Relaxed structures: Fm-3m TaC(100) on P21/c As2S3(010)

10 cells of TaC(100) on 2 of As2S3(010), with [001] along [100]; the film is strained by +3.0% and −4.5% in the plane and +0.4% along its normal. The learned potential PET-MAD placed the film on the substrate, for up to three pairs of terminations. DFT then relaxed up to 6 Å on each side of the interface, with the rest of the substrate held and the rest of the film rigid, and the same atoms of each slab alone.

The strained slab of Fm-3m TaC(100) alone (60 C and 60 Ta atoms), relaxed in r2SCAN+rVV10:
120
Lattice="4.2578 0 0 -0.1768 22.9432 0 0 0 25.6" pbc="T T F"
C 2.008 1.139 7.126
C 4.119 3.434 7.121
C 1.972 5.729 7.125
C 4.083 8.021 7.122
C 1.937 10.318 7.123
C 4.048 12.61 7.125
C 1.902 14.905 7.121
C 4.013 17.201 7.126
C 1.866 19.493 7.123
C 3.977 21.79 7.124
Ta 4.137 1.139 7.333
Ta 1.99 3.435 7.332
Ta 4.101 5.729 7.332
Ta 1.955 8.021 7.332
Ta 4.066 10.318 7.332
Ta 1.919 12.611 7.332
Ta 4.03 14.906 7.332
Ta 1.884 17.201 7.333
Ta 3.995 19.492 7.332
Ta 1.849 21.791 7.333
C 4.137 1.134 9.419
C 1.99 3.437 9.42
C 4.101 5.733 9.418
C 1.955 8.015 9.419
C 4.066 10.326 9.419
C 1.92 12.605 9.418
C 4.031 14.906 9.42
C 1.884 17.204 9.419
C 3.995 19.485 9.42
C 1.849 21.799 9.419
Ta 2.008 1.153 9.462
Ta 4.119 3.431 9.463
Ta 1.973 5.724 9.462
Ta 4.084 8.034 9.463
Ta 1.937 10.305 9.462
Ta 4.048 12.62 9.462
Ta 1.902 14.905 9.463
Ta 4.013 17.19 9.462
Ta 1.866 19.509 9.463
Ta 3.978 21.773 9.463
Ta 4.136 1.147 11.633
Ta 1.99 3.432 11.633
Ta 4.101 5.727 11.633
Ta 1.955 8.028 11.633
Ta 4.066 10.312 11.633
Ta 1.919 12.615 11.633
Ta 4.03 14.906 11.633
Ta 1.884 17.196 11.633
Ta 3.995 19.502 11.633
Ta 1.849 21.782 11.633
C 2.008 1.139 11.695
C 4.119 3.435 11.695
C 1.972 5.732 11.695
C 4.084 8.018 11.695
C 1.937 10.322 11.695
C 4.048 12.607 11.695
C 1.902 14.907 11.695
C 4.013 17.2 11.695
C 1.866 19.492 11.695
C 3.978 21.792 11.695
Ta 2.008 1.14 13.915
C 4.136 1.14 13.915
C 1.989 3.434 13.915
Ta 4.119 3.435 13.915
Ta 1.973 5.729 13.915
C 4.1 5.729 13.915
C 1.954 8.023 13.915
Ta 4.084 8.023 13.915
Ta 1.937 10.318 13.915
C 4.065 10.317 13.915
C 1.919 12.611 13.915
Ta 4.048 12.612 13.915
Ta 1.902 14.906 13.915
C 4.03 14.906 13.915
C 1.883 17.2 13.915
Ta 4.013 17.201 13.915
Ta 1.867 19.495 13.915
C 3.994 19.494 13.915
C 1.848 21.789 13.915
Ta 3.978 21.789 13.915
Ta 4.136 1.144 16.09
Ta 1.989 3.438 16.09
Ta 4.1 5.733 16.09
Ta 1.954 8.027 16.09
Ta 4.065 10.321 16.09
Ta 1.918 12.616 16.09
Ta 4.029 14.91 16.09
Ta 1.883 17.204 16.09
Ta 3.994 19.499 16.09
Ta 1.847 21.793 16.09
C 2.005 1.144 16.17
C 4.116 3.438 16.17
C 1.97 5.733 16.17
C 4.081 8.027 16.17
C 1.934 10.322 16.17
C 4.045 12.616 16.17
C 1.899 14.91 16.17
C 4.01 17.204 16.17
C 1.863 19.499 16.17
C 3.975 21.793 16.17
Ta 2.01 1.148 18.23
Ta 4.121 3.442 18.23
Ta 1.974 5.737 18.23
Ta 4.086 8.031 18.23
Ta 1.939 10.325 18.23
Ta 4.05 12.62 18.23
Ta 1.904 14.914 18.23
Ta 4.015 17.208 18.23
Ta 1.868 19.503 18.23
Ta 3.98 21.797 18.23
C 4.139 1.147 18.465
C 1.992 3.442 18.465
C 4.103 5.736 18.465
C 1.957 8.03 18.465
C 4.068 10.325 18.465
C 1.922 12.619 18.465
C 4.033 14.913 18.465
C 1.886 17.208 18.465
C 3.997 19.502 18.465
C 1.851 21.796 18.465
